Relaxed point defects in In2Sc4O9 (P-3c1)

Each is one defect in a periodic cell, named by the atoms that it adds and removes. Nearby atoms may have rearranged, and its site needn't be the most stable one. Unless it was free, the lattice is the bulk crystal's, which may come from another functional.

One O vacancy (In16O71Sc32, charge +2), loosely relaxed in r2SCAN:
119
Lattice="10.7772 0 0 5.3886 9.3333 0 0 0 14.3528" pbc="T T T"
In 5.314 3.144 0.38
In 8.089 7.768 0.364
In 13.468 7.759 0.354
In 10.834 3.208 0.468
O 8.919 0.225 1.148
O 1.029 1.499 1.144
O 3.511 0.194 1.222
O 8.865 2.94 1.162
O 3.384 2.976 1.201
O 6.221 4.85 1.232
O 11.658 4.929 1.222
O 3.798 6.19 1.227
O 9.187 6.156 1.197
O 6.162 7.632 1.226
O 11.536 7.662 1.213
O 6.412 1.571 1.305
Sc 2.718 4.695 2.128
Sc 8.076 4.67 2.095
Sc 10.746 9.33 2.115
Sc 16.157 9.323 2.089
Sc 2.685 1.562 2.724
Sc 5.398 6.233 2.734
Sc 10.782 6.24 2.734
Sc 8.074 1.557 2.786
O 1.604 0.005 3.562
O 7.005 0.004 3.585
O 4.55 1.41 3.595
O 9.97 1.41 3.568
O 7.282 3.269 3.582
O 12.65 3.273 3.568
O 4.317 4.669 3.585
O 9.709 4.654 3.55
O 7.291 6.07 3.567
O 12.661 6.077 3.595
O 9.961 7.941 3.582
O 15.341 7.948 3.562
Sc 8.076 7.789 4.447
Sc 5.385 3.113 4.456
Sc 10.779 3.117 4.452
Sc 13.47 7.781 4.457
Sc 5.379 0.006 5.09
Sc 10.776 0.009 5.073
Sc 8.087 4.673 5.078
Sc 13.471 4.672 5.09
O 6.155 1.703 5.947
O 11.548 1.702 5.944
O 9.171 3.155 5.938
O 6.233 4.483 5.942
O 11.614 4.485 5.939
O 8.852 6.374 5.935
O 14.246 6.372 5.944
O 6.473 7.823 5.939
O 11.865 7.828 5.945
O 8.911 9.154 5.95
O 14.314 9.156 5.945
O 3.783 3.162 5.957
In 2.694 1.566 6.826
In 8.083 1.561 6.817
In 5.396 6.223 6.81
In 10.777 6.227 6.801
In 5.4 3.11 7.526
In 10.776 3.121 7.508
In 8.08 7.78 7.52
In 13.474 7.78 7.518
O 1.853 0.186 8.423
O 7.26 0.185 8.417
O 4.288 1.534 8.424
O 9.689 1.529 8.41
O 1.902 2.96 8.443
O 7.322 2.961 8.421
O 4.566 4.849 8.415
O 9.95 4.852 8.414
O 7.008 6.175 8.414
O 12.392 6.182 8.393
O 4.62 7.628 8.42
O 10.008 7.643 8.403
Sc 10.761 0.014 9.211
Sc 5.392 0.02 9.254
Sc 2.707 4.668 9.254
Sc 8.096 4.659 9.268
Sc 2.69 1.542 9.911
Sc 8.078 1.546 9.902
Sc 5.397 6.185 9.882
Sc 10.791 6.268 9.852
O 6.245 7.901 10.748
O 9.193 0.019 10.813
O 6.194 1.405 10.767
O 11.55 1.397 10.832
O 8.909 3.217 10.813
O 3.475 3.258 10.794
O 6.483 4.651 10.775
O 11.885 4.728 10.751
O 8.945 6.015 10.79
O 3.52 6.054 10.783
O 11.599 7.949 10.758
O 9.168 9.325 10.768
Sc 10.851 3.234 11.487
Sc 5.378 3.104 11.62
Sc 8.169 7.725 11.621
Sc 13.471 7.766 11.617
Sc 5.499 9.128 12.118
Sc 5.392 0.009 12.237
Sc 8.078 4.635 12.264
Sc 2.715 4.665 12.269
O 4.626 1.702 13.134
O 6.984 3.133 13.136
O 12.276 3.08 13.093
O 9.953 4.348 13.135
O 4.552 4.484 13.127
O 7.335 6.352 13.116
O 12.697 6.368 13.108
O 9.704 7.806 13.107
O 15.089 7.817 13.115
O 7.261 9.117 13.104
O 12.658 9.172 13.116
In 2.684 1.533 13.974
In 5.408 6.222 14.01
In 10.773 6.219 13.982
In 7.879 1.552 14.134

One Sc vacancy (In16O72Sc31, charge -3), loosely relaxed in r2SCAN:
119
Lattice="10.7772 0 0 5.3886 9.3333 0 0 0 14.3528" pbc="T T T"
In 13.467 7.769 0.35
In 5.4 3.112 0.35
In 10.778 3.111 0.396
In 8.078 7.787 0.351
O 3.548 0.186 1.196
O 8.915 0.179 1.173
O 1.089 1.502 1.209
O 6.471 1.502 1.196
O 3.471 2.965 1.174
O 8.84 2.973 1.208
O 6.236 4.854 1.186
O 11.627 4.86 1.209
O 3.78 6.174 1.185
O 9.17 6.19 1.174
O 6.151 7.64 1.184
O 11.538 7.647 1.195
Sc 5.389 0 2.1
Sc 10.747 0.004 2.121
Sc 2.706 4.639 2.121
Sc 8.102 4.691 2.122
Sc 2.672 1.582 2.748
Sc 8.117 1.562 2.748
Sc 5.389 6.222 2.707
Sc 10.766 6.191 2.749
O 9.873 1.206 3.533
O 2.101 3.281 3.534
O 9.581 4.849 3.534
O 4.601 1.412 3.572
O 7.266 3.263 3.581
O 4.369 4.697 3.574
O 7.22 6.101 3.573
O 12.666 6.077 3.582
O 4.58 7.868 3.573
O 9.95 7.945 3.573
O 7.014 9.327 3.582
O 12.394 9.311 3.573
Sc 5.381 3.152 4.448
Sc 8.052 7.751 4.448
Sc 13.512 7.766 4.448
Sc 5.39 0 5.054
Sc 10.781 0.164 5.054
Sc 8.224 4.583 5.055
Sc 13.329 4.588 5.055
O 6.253 4.477 5.937
O 14.224 6.348 5.937
O 6.469 7.844 5.938
O 6.137 1.686 5.962
O 3.789 3.16 5.968
O 8.842 6.367 5.967
O 11.864 7.844 5.963
O 8.945 9.139 5.961
O 14.315 9.14 5.968
O 11.593 1.568 6.151
O 9.033 3.178 6.151
O 11.709 4.589 6.153
In 5.391 6.223 6.742
In 2.734 1.55 6.851
In 8.059 1.526 6.851
In 10.764 6.259 6.851
In 10.777 3.112 7.358
In 5.395 3.138 7.506
In 8.058 7.768 7.505
In 13.493 7.761 7.506
O 7.254 0.161 8.433
O 4.319 1.535 8.432
O 4.533 4.868 8.397
O 6.992 6.158 8.397
O 4.645 7.642 8.397
O 9.985 7.639 8.433
O 1.909 0.145 8.491
O 9.686 1.54 8.463
O 7.255 2.942 8.491
O 1.908 2.95 8.463
O 9.965 4.844 8.464
O 12.394 6.247 8.491
Sc 10.787 0.021 9.248
Sc 8.099 4.649 9.248
Sc 13.45 4.663 9.248
Sc 5.39 0 9.279
Sc 2.688 1.566 9.906
Sc 8.096 1.558 9.907
Sc 5.39 6.222 9.866
Sc 10.774 6.212 9.908
O 3.779 0.01 10.779
O 0.812 1.399 10.787
O 6.203 1.39 10.779
O 3.51 3.276 10.767
O 8.889 3.265 10.787
O 6.464 4.675 10.762
O 11.856 4.67 10.787
O 3.513 6.066 10.762
O 8.881 6.067 10.767
O 6.193 7.926 10.762
O 11.575 7.935 10.779
O 14.555 9.324 10.767
Sc 5.397 3.112 11.611
Sc 10.778 3.111 11.637
Sc 8.08 7.784 11.611
Sc 13.47 7.771 11.611
Sc 2.702 4.666 12.248
Sc 8.081 4.673 12.248
Sc 5.385 9.327 12.248
Sc 5.389 0 12.258
O 4.618 1.707 13.098
O 10.014 1.701 13.118
O 6.999 3.143 13.099
O 12.382 3.154 13.117
O 4.564 4.481 13.094
O 9.939 4.479 13.118
O 7.31 6.378 13.094
O 12.695 6.367 13.1
O 9.685 7.812 13.098
O 15.072 7.807 13.093
O 12.642 9.148 13.097
O 7.251 9.156 13.1
In 2.696 1.558 14.007
In 8.085 1.553 14.005
In 5.39 6.222 13.993
In 10.775 6.222 14.005

One Sc vacancy (In16O72Sc31, charge -2, atomic moments summing to 0.8 μB), loosely relaxed in r2SCAN:
119
Lattice="10.7772 0 0 5.3886 9.3333 0 0 0 14.3528" pbc="T T T"
In 5.394 3.109 0.344
In 8.082 7.785 0.344
In 13.468 7.776 0.342
In 10.778 3.11 0.381
O 3.543 0.187 1.203
O 8.916 0.183 1.18
O 1.089 1.51 1.224
O 6.475 1.507 1.204
O 3.466 2.966 1.184
O 8.847 2.969 1.221
O 6.225 4.853 1.192
O 11.619 4.855 1.221
O 3.784 6.181 1.193
O 9.17 6.187 1.182
O 6.155 7.633 1.196
O 11.54 7.643 1.2
Sc 5.391 0.001 2.096
Sc 2.705 4.659 2.098
Sc 8.087 4.681 2.097
Sc 16.144 9.331 2.106
Sc 2.682 1.555 2.736
Sc 8.099 1.562 2.74
Sc 5.391 6.222 2.702
Sc 10.781 6.214 2.735
O 9.873 1.2 3.545
O 2.105 3.286 3.549
O 9.575 4.849 3.546
O 4.595 1.408 3.572
O 7.266 3.263 3.579
O 4.347 4.685 3.57
O 7.238 6.087 3.572
O 12.666 6.075 3.582
O 4.58 7.879 3.568
O 9.954 7.944 3.572
O 7.014 9.326 3.58
O 12.393 9.316 3.572
Sc 5.381 3.14 4.454
Sc 8.062 7.755 4.456
Sc 13.507 7.772 4.451
Sc 5.391 -0.001 5.06
Sc 10.787 0.143 5.064
Sc 8.195 4.587 5.07
Sc 13.346 4.613 5.075
O 6.244 4.48 5.932
O 14.231 6.353 5.933
O 6.469 7.838 5.93
O 6.141 1.688 5.957
O 3.786 3.161 5.962
O 8.842 6.365 5.963
O 11.865 7.839 5.957
O 8.941 9.14 5.957
O 14.317 9.139 5.961
O 11.59 1.574 6.143
O 9.046 3.175 6.139
O 11.704 4.582 6.145
In 5.391 6.224 6.759
In 8.062 1.52 6.853
In 2.735 1.552 6.855
In 10.76 6.26 6.855
In 10.781 3.109 7.387
In 5.395 3.138 7.511
In 8.057 7.77 7.511
In 13.493 7.76 7.511
O 7.254 0.161 8.428
O 4.319 1.534 8.427
O 4.535 4.867 8.396
O 6.991 6.16 8.396
O 4.644 7.641 8.396
O 9.985 7.639 8.428
O 1.903 0.151 8.479
O 9.685 1.536 8.456
O 7.267 2.946 8.474
O 1.913 2.952 8.458
O 9.962 4.845 8.457
O 12.391 6.238 8.477
Sc 5.39 0 9.278
Sc 10.786 0.019 9.252
Sc 8.098 4.653 9.253
Sc 13.454 4.664 9.253
Sc 2.689 1.565 9.911
Sc 8.096 1.557 9.91
Sc 5.39 6.223 9.871
Sc 10.774 6.213 9.91
O 3.778 0.009 10.777
O 0.812 1.399 10.786
O 6.202 1.393 10.775
O 3.509 3.276 10.767
O 8.889 3.266 10.785
O 6.463 4.673 10.761
O 11.856 4.671 10.785
O 3.511 6.068 10.762
O 8.883 6.068 10.767
O 6.194 7.927 10.762
O 11.577 7.935 10.776
O 14.555 9.326 10.766
Sc 5.395 3.112 11.612
Sc 10.778 3.112 11.632
Sc 8.08 7.783 11.611
Sc 13.47 7.773 11.61
Sc 2.701 4.666 12.246
Sc 8.082 4.672 12.246
Sc 5.386 9.329 12.247
Sc 5.389 0.001 12.256
O 4.618 1.706 13.104
O 10.015 1.701 13.121
O 6.998 3.148 13.108
O 12.381 3.156 13.122
O 4.56 4.481 13.1
O 9.938 4.477 13.121
O 7.312 6.376 13.099
O 12.699 6.367 13.108
O 9.686 7.814 13.103
O 15.073 7.81 13.099
O 12.641 9.149 13.101
O 7.247 9.153 13.109
In 2.695 1.559 13.997
In 8.085 1.554 13.996
In 5.39 6.223 13.982
In 10.774 6.222 13.995

One In vacancy (In15O72Sc32, charge -3), loosely relaxed in r2SCAN:
119
Lattice="10.7772 0 0 5.3886 9.3333 0 0 0 14.3528" pbc="T T T"
In 5.397 3.076 0.343
In 8.108 7.801 0.343
In 13.437 7.787 0.343
O 3.579 0.179 1.222
O 8.917 0.159 1.239
O 6.45 1.476 1.222
O 3.486 2.974 1.24
O 6.211 4.837 1.236
O 3.78 6.202 1.236
O 9.151 6.197 1.238
O 6.176 7.625 1.236
O 11.526 7.675 1.223
O 1.184 1.387 1.3
O 8.694 2.946 1.299
O 11.678 4.996 1.301
Sc 10.793 0.043 2.067
Sc 8.113 4.631 2.067
Sc 13.428 4.657 2.066
Sc 10.778 9.332 2.108
Sc 2.67 1.537 2.695
Sc 8.08 1.585 2.695
Sc 5.389 6.221 2.721
Sc 10.805 6.208 2.695
O 4.583 1.403 3.615
O 9.96 1.388 3.616
O 1.901 3.262 3.616
O 7.259 3.264 3.635
O 4.323 4.679 3.618
O 9.696 4.678 3.616
O 7.258 6.068 3.618
O 12.671 6.08 3.634
O 4.586 7.915 3.619
O 9.965 7.932 3.615
O 7.015 9.318 3.635
O 12.396 9.328 3.615
Sc 10.777 3.109 4.406
Sc 5.377 3.11 4.452
Sc 8.09 7.766 4.452
Sc 13.477 7.787 4.452
Sc 5.389 -0.001 5.071
Sc 8.078 4.662 5.067
Sc 13.471 4.673 5.067
Sc 5.395 9.329 5.066
O 11.548 1.701 5.947
O 9.172 3.147 5.947
O 11.612 4.482 5.946
O 6.147 1.698 5.963
O 3.779 3.155 5.962
O 6.228 4.473 5.964
O 8.85 6.361 5.962
O 14.232 6.369 5.965
O 6.483 7.822 5.965
O 11.869 7.826 5.963
O 8.927 9.139 5.962
O 14.314 9.149 5.961
In 2.698 1.548 6.821
In 8.076 1.555 6.821
In 5.389 6.221 6.808
In 10.781 6.226 6.822
In 5.38 3.108 7.542
In 10.777 3.11 7.519
In 8.088 7.77 7.542
In 13.474 7.785 7.542
O 1.872 0.186 8.401
O 7.239 0.186 8.411
O 4.301 1.507 8.41
O 9.688 1.513 8.391
O 1.928 2.964 8.391
O 7.31 2.951 8.4
O 4.542 4.861 8.384
O 9.939 4.852 8.392
O 6.99 6.167 8.384
O 12.373 6.193 8.4
O 4.635 7.635 8.384
O 10.014 7.635 8.41
Sc 0.013 0.007 9.267
Sc 8.084 4.65 9.267
Sc 13.459 4.672 9.267
Sc 10.777 9.332 9.304
Sc 2.682 1.571 9.926
Sc 8.103 1.557 9.926
Sc 5.389 6.221 9.887
Sc 10.77 6.202 9.926
O 0.809 1.38 10.726
O 3.552 3.289 10.697
O 8.874 3.274 10.727
O 6.437 4.651 10.727
O 11.872 4.677 10.726
O 8.846 6.096 10.698
O 14.282 6.098 10.727
O 6.224 7.915 10.727
O 14.545 9.278 10.697
O 3.774 0.011 10.773
O 6.206 1.391 10.773
O 11.573 7.928 10.773
Sc 5.384 3.093 11.637
Sc 8.1 7.781 11.637
Sc 13.459 7.789 11.637
Sc 10.778 3.109 11.826
Sc 2.707 4.685 12.227
Sc 8.06 4.666 12.227
Sc 5.4 9.311 12.228
Sc 10.777 9.331 12.327
O 9.966 1.604 12.953
O 12.488 3.159 12.952
O 9.88 4.567 12.951
O 4.56 1.699 13.117
O 6.991 3.134 13.109
O 4.569 4.489 13.105
O 7.298 6.378 13.105
O 12.692 6.377 13.11
O 9.719 7.763 13.117
O 15.076 7.795 13.105
O 7.261 9.152 13.109
O 12.665 9.2 13.116
In 2.555 1.636 14.048
In 8.224 1.634 14.047
In 10.777 6.059 14.049
In 5.389 6.22 14.021

One In vacancy (In15O72Sc32, charge -2, atomic moments summing to 0.8 μB), loosely relaxed in r2SCAN:
119
Lattice="10.7772 0 0 5.3886 9.3333 0 0 0 14.3528" pbc="T T T"
In 5.398 3.082 0.335
In 8.1 7.797 0.334
In 13.443 7.783 0.335
O 3.55 0.192 1.229
O 8.912 0.163 1.245
O 6.47 1.492 1.23
O 3.483 2.968 1.245
O 6.213 4.839 1.238
O 3.779 6.197 1.237
O 9.158 6.201 1.244
O 6.172 7.626 1.238
O 11.531 7.654 1.232
O 1.191 1.383 1.284
O 8.694 2.94 1.287
O 11.673 5 1.287
Sc 10.771 0.011 2.082
Sc 8.1 4.662 2.08
Sc 13.455 4.656 2.077
Sc 10.775 9.332 2.11
Sc 2.69 1.547 2.732
Sc 8.077 1.563 2.73
Sc 5.388 6.22 2.724
Sc 10.793 6.22 2.724
O 4.591 1.4 3.608
O 9.966 1.393 3.602
O 1.892 3.265 3.6
O 7.265 3.264 3.628
O 4.317 4.675 3.609
O 9.697 4.671 3.601
O 7.262 6.067 3.61
O 12.668 6.074 3.63
O 4.586 7.919 3.611
O 9.963 7.94 3.604
O 7.012 9.325 3.628
O 12.389 9.321 3.605
Sc 10.776 3.11 4.426
Sc 5.383 3.113 4.459
Sc 8.083 7.77 4.458
Sc 13.477 7.779 4.46
Sc 5.388 -0.001 5.086
Sc 8.078 4.662 5.078
Sc 13.47 4.672 5.078
Sc 5.395 9.33 5.079
O 11.549 1.703 5.942
O 9.173 3.145 5.942
O 11.61 4.482 5.942
O 6.151 1.699 5.956
O 3.78 3.149 5.952
O 6.227 4.475 5.957
O 8.854 6.365 5.951
O 14.235 6.369 5.958
O 6.483 7.82 5.957
O 11.869 7.823 5.956
O 8.924 9.141 5.955
O 14.309 9.15 5.952
In 2.697 1.548 6.828
In 8.078 1.555 6.828
In 5.39 6.222 6.815
In 10.781 6.225 6.828
In 5.381 3.109 7.545
In 10.776 3.11 7.529
In 8.088 7.77 7.545
In 13.474 7.785 7.546
O 1.87 0.186 8.399
O 7.238 0.187 8.408
O 4.302 1.507 8.407
O 9.689 1.512 8.39
O 1.929 2.965 8.389
O 7.311 2.953 8.399
O 4.542 4.861 8.382
O 9.937 4.852 8.39
O 6.991 6.167 8.382
O 12.375 6.19 8.398
O 4.634 7.636 8.382
O 10.015 7.637 8.406
Sc 0.012 0.008 9.268
Sc 8.085 4.651 9.268
Sc 13.459 4.671 9.267
Sc 10.777 9.332 9.301
Sc 2.682 1.571 9.924
Sc 8.104 1.558 9.924
Sc 5.389 6.221 9.887
Sc 10.77 6.202 9.923
O 0.812 1.38 10.729
O 3.55 3.287 10.703
O 8.873 3.273 10.73
O 6.438 4.653 10.731
O 11.87 4.678 10.729
O 8.85 6.096 10.703
O 14.283 6.097 10.731
O 6.223 7.915 10.732
O 14.544 9.281 10.705
O 3.774 0.012 10.774
O 6.207 1.391 10.773
O 11.573 7.927 10.774
Sc 5.385 3.094 11.629
Sc 8.1 7.78 11.629
Sc 13.46 7.788 11.629
Sc 10.778 3.11 11.816
Sc 2.706 4.687 12.224
Sc 8.059 4.665 12.225
Sc 5.402 9.31 12.224
Sc 10.778 9.332 12.31
O 9.976 1.606 12.964
O 12.482 3.167 12.964
O 9.877 4.558 12.964
O 4.575 1.697 13.123
O 6.994 3.135 13.117
O 4.568 4.485 13.11
O 7.3 6.378 13.109
O 12.691 6.375 13.117
O 9.715 7.775 13.125
O 15.074 7.798 13.11
O 7.26 9.154 13.117
O 12.657 9.189 13.123
In 2.579 1.641 14.013
In 8.217 1.614 14.016
In 10.765 6.075 14.021
In 5.388 6.22 14.009

One interstitial O atom (In16O73Sc32, charge -2), loosely relaxed in r2SCAN:
121
Lattice="10.7772 0 0 5.3886 9.3333 0 0 0 14.3528" pbc="T T T"
O 0.623 0.877 0.145
In 5.322 3.103 0.343
In 8.082 7.762 0.29
In 10.783 2.994 0.395
In 13.457 7.762 0.366
O 3.431 0.2 1.248
O 8.832 0.183 1.245
O 6.389 1.5 1.212
O 3.371 2.929 1.206
O 8.785 2.942 1.201
O 6.205 4.823 1.206
O 11.626 4.855 1.229
O 3.775 6.162 1.227
O 9.159 6.175 1.215
O 6.176 7.607 1.214
O 11.516 7.637 1.226
Sc 10.793 0.144 1.979
Sc 8.067 4.648 2.063
Sc 2.694 4.662 2.145
Sc 10.71 9.319 2.094
O 11.496 2.132 2.247
Sc 8.017 1.527 2.729
Sc 10.771 6.208 2.708
Sc 5.405 6.27 2.709
Sc 2.658 1.593 2.794
O 9.722 4.618 3.532
O 4.582 1.41 3.609
O 7.249 3.27 3.572
O 4.374 4.719 3.603
O 7.297 6.054 3.567
O 12.651 6.081 3.596
O 9.943 7.92 3.575
O 15.338 7.91 3.58
O 6.99 9.295 3.574
O 12.337 9.298 3.577
O 9.732 1.272 3.744
O 2.139 3.344 3.764
Sc 10.87 2.984 4.178
Sc 8.067 7.759 4.433
Sc 13.475 7.785 4.441
Sc 5.381 3.141 4.455
Sc 8.136 4.625 5.047
Sc 16.137 9.293 5.046
Sc 5.389 -0.001 5.074
Sc 13.483 4.694 5.153
O 11.587 1.686 5.847
O 6.17 1.687 5.939
O 9.19 3.119 5.904
O 11.61 4.482 5.913
O 8.857 6.351 5.927
O 6.489 7.799 5.941
O 11.866 7.818 5.949
O 8.919 9.143 5.939
O 3.822 3.172 6.003
O 6.272 4.475 5.952
O 14.276 6.402 5.963
O 14.306 9.109 5.983
In 8.109 1.545 6.798
In 2.697 1.555 6.806
In 5.418 6.211 6.827
In 10.785 6.208 6.795
In 10.783 3.091 7.423
In 5.416 3.098 7.53
In 8.087 7.779 7.513
In 13.495 7.773 7.542
O 1.855 0.179 8.408
O 7.262 0.185 8.397
O 4.309 1.503 8.394
O 9.726 1.508 8.403
O 7.336 2.95 8.385
O 1.917 2.951 8.39
O 4.562 4.838 8.406
O 9.964 4.835 8.37
O 7.015 6.184 8.409
O 12.405 6.163 8.387
O 4.642 7.622 8.426
O 10.021 7.621 8.384
Sc 8.114 4.652 9.242
Sc 2.701 4.643 9.266
Sc 10.798 9.323 9.251
Sc 5.39 9.317 9.364
Sc 2.697 1.529 9.893
Sc 8.106 1.546 9.897
Sc 5.394 6.212 9.905
Sc 10.805 6.211 9.876
O 6.205 1.396 10.748
O 3.499 3.247 10.749
O 8.886 3.288 10.693
O 6.465 4.642 10.743
O 11.866 4.67 10.746
O 8.935 6.013 10.73
O 11.621 7.921 10.735
O 9.192 9.296 10.695
O 14.545 9.325 10.749
O 0.849 1.384 10.825
O 3.509 6.057 10.762
O 6.191 7.895 10.77
Sc 8.087 7.726 11.537
Sc 5.387 3.095 11.614
Sc 10.746 3.108 11.608
Sc 13.519 7.796 11.632
Sc 8.089 4.624 12.242
Sc 13.453 4.659 12.248
Sc 10.762 9.291 12.231
Sc 0.087 0.102 12.521
O 9.749 1.805 12.876
O 7.481 9.056 12.93
O 4.6 1.676 13.095
O 6.941 3.154 13.106
O 12.357 3.151 13.111
O 4.528 4.474 13.111
O 9.935 4.459 13.129
O 7.312 6.32 13.082
O 12.727 6.357 13.123
O 9.742 7.747 13.088
O 15.09 7.833 13.145
O 12.606 9.119 13.113
In 2.659 1.507 13.95
In 8.013 1.546 13.996
In 5.391 6.212 13.993
In 10.794 6.17 14

One interstitial O atom (In16O73Sc32, charge -1, atomic moments summing to 0.9 μB), relaxed in r2SCAN:
121
Lattice="10.7772 0 0 5.3886 9.3333 0 0 0 14.3528" pbc="T T T"
O 0.754 0.872 0.299
In 5.35 3.105 0.347
In 10.752 3.066 0.314
In 8.064 7.774 0.307
In 13.468 7.764 0.364
O 3.465 0.196 1.242
O 8.86 0.181 1.25
O 6.418 1.502 1.219
O 3.403 2.927 1.207
O 8.8 2.952 1.199
O 6.209 4.826 1.216
O 11.612 4.863 1.211
O 3.768 6.154 1.226
O 9.156 6.183 1.215
O 6.162 7.589 1.234
O 11.528 7.635 1.223
O 11.57 2.06 2.019
Sc 10.784 0.065 2.055
Sc 13.45 4.648 2.113
Sc 8.072 4.655 2.07
Sc 10.743 9.315 2.091
Sc 8.041 1.536 2.727
Sc 5.389 6.234 2.716
Sc 10.769 6.208 2.706
Sc 2.705 1.563 2.787
O 4.595 1.403 3.604
O 7.258 3.265 3.577
O 9.711 4.632 3.554
O 4.333 4.672 3.59
O 7.28 6.052 3.579
O 12.651 6.066 3.586
O 4.568 7.908 3.585
O 9.951 7.922 3.576
O 7.001 9.313 3.589
O 12.36 9.306 3.58
O 9.81 1.318 3.719
O 2.008 3.296 3.711
Sc 10.804 3.042 4.343
Sc 8.072 7.758 4.439
Sc 13.471 7.773 4.44
Sc 5.39 3.125 4.458
Sc 8.106 4.643 5.057
Sc 2.702 4.672 5.111
Sc 10.78 9.325 5.077
Sc 16.143 9.3 5.071
O 6.169 1.686 5.942
O 11.563 1.681 5.903
O 9.188 3.133 5.917
O 6.251 4.473 5.949
O 11.604 4.468 5.92
O 8.854 6.353 5.93
O 6.484 7.798 5.945
O 11.865 7.806 5.942
O 8.919 9.141 5.938
O 3.805 3.156 5.975
O 14.258 6.375 5.95
O 14.302 9.112 5.971
In 2.697 1.55 6.811
In 8.103 1.544 6.804
In 5.402 6.21 6.825
In 10.779 6.205 6.799
In 5.405 3.097 7.527
In 10.782 3.093 7.477
In 8.089 7.772 7.516
In 13.483 7.766 7.532
O 1.858 0.175 8.405
O 7.262 0.179 8.399
O 4.305 1.504 8.394
O 9.709 1.504 8.401
O 1.923 2.953 8.395
O 7.33 2.951 8.386
O 4.56 4.838 8.404
O 9.955 4.837 8.38
O 7.004 6.183 8.406
O 12.396 6.161 8.384
O 4.63 7.621 8.415
O 10.021 7.623 8.385
Sc 8.099 4.655 9.247
Sc 2.701 4.649 9.265
Sc 5.39 9.317 9.32
Sc 10.792 9.325 9.25
Sc 2.699 1.536 9.892
Sc 8.098 1.544 9.895
Sc 5.392 6.214 9.902
Sc 10.795 6.216 9.877
O 6.205 1.396 10.747
O 8.884 3.279 10.707
O 6.465 4.651 10.747
O 11.864 4.671 10.742
O 8.918 6.03 10.733
O 11.616 7.922 10.74
O 9.185 9.305 10.711
O 0.83 1.394 10.788
O 3.5 3.249 10.755
O 3.509 6.058 10.763
O 6.184 7.913 10.766
O 14.561 9.332 10.767
Sc 5.39 3.1 11.613
Sc 10.754 3.117 11.583
Sc 8.086 7.741 11.556
Sc 13.507 7.787 11.629
Sc 8.081 4.642 12.239
Sc 13.457 4.662 12.248
Sc 10.775 9.299 12.228
Sc 0.046 0.068 12.389
O 9.829 1.789 12.945
O 7.399 9.087 12.949
O 4.627 1.679 13.097
O 12.363 3.14 13.103
O 6.96 3.155 13.107
O 4.532 4.47 13.115
O 9.942 4.487 13.096
O 7.308 6.338 13.091
O 12.721 6.363 13.119
O 9.713 7.782 13.097
O 15.094 7.835 13.14
O 12.619 9.124 13.115
In 2.705 1.527 13.943
In 8.028 1.545 13.996
In 5.386 6.209 13.995
In 10.784 6.202 13.992

One interstitial Sc atom (In16O72Sc33, charge +3), loosely relaxed in r2SCAN:
121
Lattice="10.7772 0 0 5.3886 9.3333 0 0 0 14.3528" pbc="T T T"
Sc 5.375 0.018 0.005
In 10.77 3.125 0.385
In 5.396 3.187 0.388
In 8.018 7.77 0.387
In 13.513 7.751 0.386
O 3.686 0.144 1.234
O 8.873 0.206 1.222
O 6.344 1.415 1.23
O 1.11 1.511 1.23
O 3.471 2.938 1.22
O 8.815 2.964 1.23
O 6.243 4.9 1.222
O 11.613 4.898 1.231
O 3.793 6.159 1.221
O 9.194 6.226 1.222
O 6.111 7.649 1.22
O 11.503 7.811 1.229
Sc 10.756 0.008 2.107
Sc 2.702 4.667 2.108
Sc 8.079 4.694 2.108
Sc 5.388 0.009 2.628
Sc 5.384 6.236 2.748
Sc 2.655 1.589 2.752
Sc 8.112 1.589 2.751
Sc 10.771 6.192 2.753
O 9.967 1.417 3.574
O 7.247 3.276 3.564
O 12.652 3.28 3.575
O 4.307 4.665 3.578
O 9.696 4.672 3.575
O 7.282 6.088 3.578
O 12.667 6.1 3.564
O 15.339 7.953 3.578
O 7.015 9.327 3.564
O 7.037 0.089 3.753
O 4.491 1.401 3.754
O 10.015 7.876 3.754
Sc 5.381 3.145 4.501
Sc 10.773 3.122 4.468
Sc 8.061 7.776 4.503
Sc 13.487 7.78 4.502
Sc 10.774 0.007 5.089
Sc 8.073 4.679 5.09
Sc 13.469 4.682 5.089
Sc 5.383 0.013 5.36
O 11.53 1.716 5.935
O 9.176 3.171 5.936
O 6.218 4.505 5.944
O 11.611 4.482 5.935
O 14.244 6.376 5.944
O 6.465 7.824 5.944
O 6.162 1.74 6.012
O 3.778 3.196 5.968
O 8.817 6.363 5.968
O 11.879 7.809 6.014
O 14.333 9.144 5.968
O 8.888 9.156 6.014
In 2.666 1.601 6.808
In 8.12 1.572 6.807
In 5.383 6.237 6.83
In 10.756 6.196 6.806
In 10.772 3.124 7.537
In 5.401 3.16 7.557
In 8.036 7.785 7.558
In 13.492 7.756 7.559
O 1.824 0.213 8.399
O 7.268 0.202 8.351
O 9.693 1.535 8.422
O 4.277 1.551 8.351
O 1.911 2.98 8.422
O 7.339 2.994 8.397
O 4.545 4.875 8.43
O 9.937 4.854 8.422
O 6.981 6.186 8.431
O 12.378 6.16 8.397
O 4.627 7.641 8.432
O 9.995 7.618 8.351
Sc 5.382 0.013 9.003
Sc 10.77 0.016 9.278
Sc 8.083 4.677 9.278
Sc 13.465 4.674 9.276
Sc 2.67 1.575 9.865
Sc 8.096 1.581 9.863
Sc 5.386 6.234 9.899
Sc 10.776 6.213 9.863
O 6.143 1.481 10.611
O 11.67 7.954 10.609
O 9.123 9.266 10.61
O 9.141 0.031 10.801
O 0.819 1.407 10.789
O 3.489 3.257 10.801
O 8.873 3.27 10.788
O 6.459 4.683 10.791
O 11.848 4.694 10.786
O 8.909 6.082 10.801
O 14.282 6.077 10.791
O 6.189 7.94 10.793
Sc 10.771 3.124 11.619
Sc 5.382 3.162 11.614
Sc 8.045 7.77 11.615
Sc 13.507 7.768 11.611
Sc 5.39 0.008 11.733
Sc 0.011 0.019 12.257
Sc 8.074 4.663 12.258
Sc 13.452 4.688 12.256
O 4.649 1.549 13.133
O 10.043 1.71 13.144
O 6.961 3.132 13.144
O 12.361 3.201 13.145
O 4.542 4.462 13.135
O 9.91 4.462 13.145
O 7.339 6.393 13.136
O 12.684 6.42 13.143
O 9.812 7.944 13.132
O 15.044 7.851 13.133
O 7.281 9.153 13.144
O 12.464 9.214 13.135
In 2.639 1.609 13.976
In 8.137 1.587 13.976
In 5.381 6.236 13.977
In 10.758 6.173 13.974
